Relaxed structures from a DFT study of SiH3N(C(CH3)(NCH3))(CH3) adsorbed on Ru(10-15)

They can include metastable forms and reference structures, such as a clean host or a free molecule. Learned potentials proposed many of the starting structures, and made any amorphous part.

A slab (C4H12N2Ru80Si), relaxed in rev-vdW-DF2 with the first 40 atoms held:
99
Lattice="12.5651 0 0 -1.1695 10.7792 0 0 0 25" pbc="T T F"
Ru 6.883 0.747 6
Ru 6.591 3.442 6
Ru 6.299 6.136 6
Ru 6.006 8.831 6
Ru 0.308 0.034 6.134
Ru 0.016 2.728 6.134
Ru -0.276 5.423 6.134
Ru -0.569 8.118 6.134
Ru 4.544 1.856 6.803
Ru 4.252 4.551 6.803
Ru 3.96 7.246 6.803
Ru 3.667 9.941 6.803
Ru 10.535 1.143 6.937
Ru 10.242 3.838 6.937
Ru 9.95 6.533 6.937
Ru 9.657 9.227 6.937
Ru 2.498 0.271 7.607
Ru 2.205 2.966 7.607
Ru 1.913 5.661 7.607
Ru 1.621 8.355 7.607
Ru 8.196 2.252 7.741
Ru 7.903 4.947 7.741
Ru 7.611 7.642 7.741
Ru 7.318 10.337 7.741
Ru 0.159 1.381 8.411
Ru -0.134 4.075 8.411
Ru -0.426 6.77 8.411
Ru -0.718 9.465 8.411
Ru 6.149 0.667 8.544
Ru 5.857 3.362 8.544
Ru 5.564 6.057 8.544
Ru 5.272 8.752 8.544
Ru 10.385 2.49 9.214
Ru 10.092 5.185 9.214
Ru 9.8 7.88 9.214
Ru 9.508 10.574 9.214
Ru 3.81 1.777 9.348
Ru 3.518 4.471 9.348
Ru 3.225 7.166 9.348
Ru 2.933 9.861 9.348
Ru 8.348 0.907 10.01
Ru 8.058 3.598 10.006
Ru 7.758 6.296 10.016
Ru 7.472 8.99 10.004
Ru 1.769 0.188 10.132
Ru 1.481 2.877 10.108
Ru 1.176 5.586 10.109
Ru 0.896 8.281 10.124
Ru 6.003 2.015 10.796
Ru 5.69 4.699 10.811
Ru 5.393 7.41 10.793
Ru 5.126 10.097 10.795
Ru 11.962 1.301 10.93
Ru 11.663 3.997 10.938
Ru 11.378 6.681 10.934
Ru 11.081 9.394 10.914
Ru 3.921 0.422 11.647
Ru 3.645 3.111 11.647
Ru 3.382 5.818 11.583
Ru 9.312 5.101 11.729
Ru 9.043 7.805 11.724
Ru 3.052 8.513 11.652
Ru 8.754 10.488 11.742
Ru 9.633 2.415 11.756
Ru 1.563 1.518 12.327
Ru 0.673 9.628 12.329
Ru 1.289 4.188 12.362
Ru 0.974 6.965 12.371
Ru 7.543 0.814 12.475
Ru 7.261 3.508 12.476
Ru 6.947 6.206 12.48
Ru 6.673 8.903 12.472
Ru 11.858 2.619 13.087
Ru 11.26 8.027 13.121
Ru 11 10.742 13.078
Ru 5.33 1.919 13.235
Ru 11.604 5.349 13.156
Ru 4.454 10.038 13.234
Ru 5.061 4.603 13.326
Ru 4.763 7.342 13.303
Si 2.74 5.705 13.869
H 1.726 4.189 13.996
N 1.295 6.659 14.574
H 3.675 7.015 14.596
H 3.766 4.649 14.655
N 11.444 6.747 14.764
C 0.039 5.961 14.924
H 2.343 8.443 15.048
H 9.511 7.262 15.378
C 1.508 7.847 15.434
H 0.603 8.472 15.418
C 10.387 6.74 15.784
H 1.015 4.389 16.021
C 0.144 5.05 16.127
H 10.08 5.719 16.06
H 11.821 4.415 16.236
H 1.733 7.537 16.469
H 10.737 7.269 16.687
H 0.265 5.633 17.059
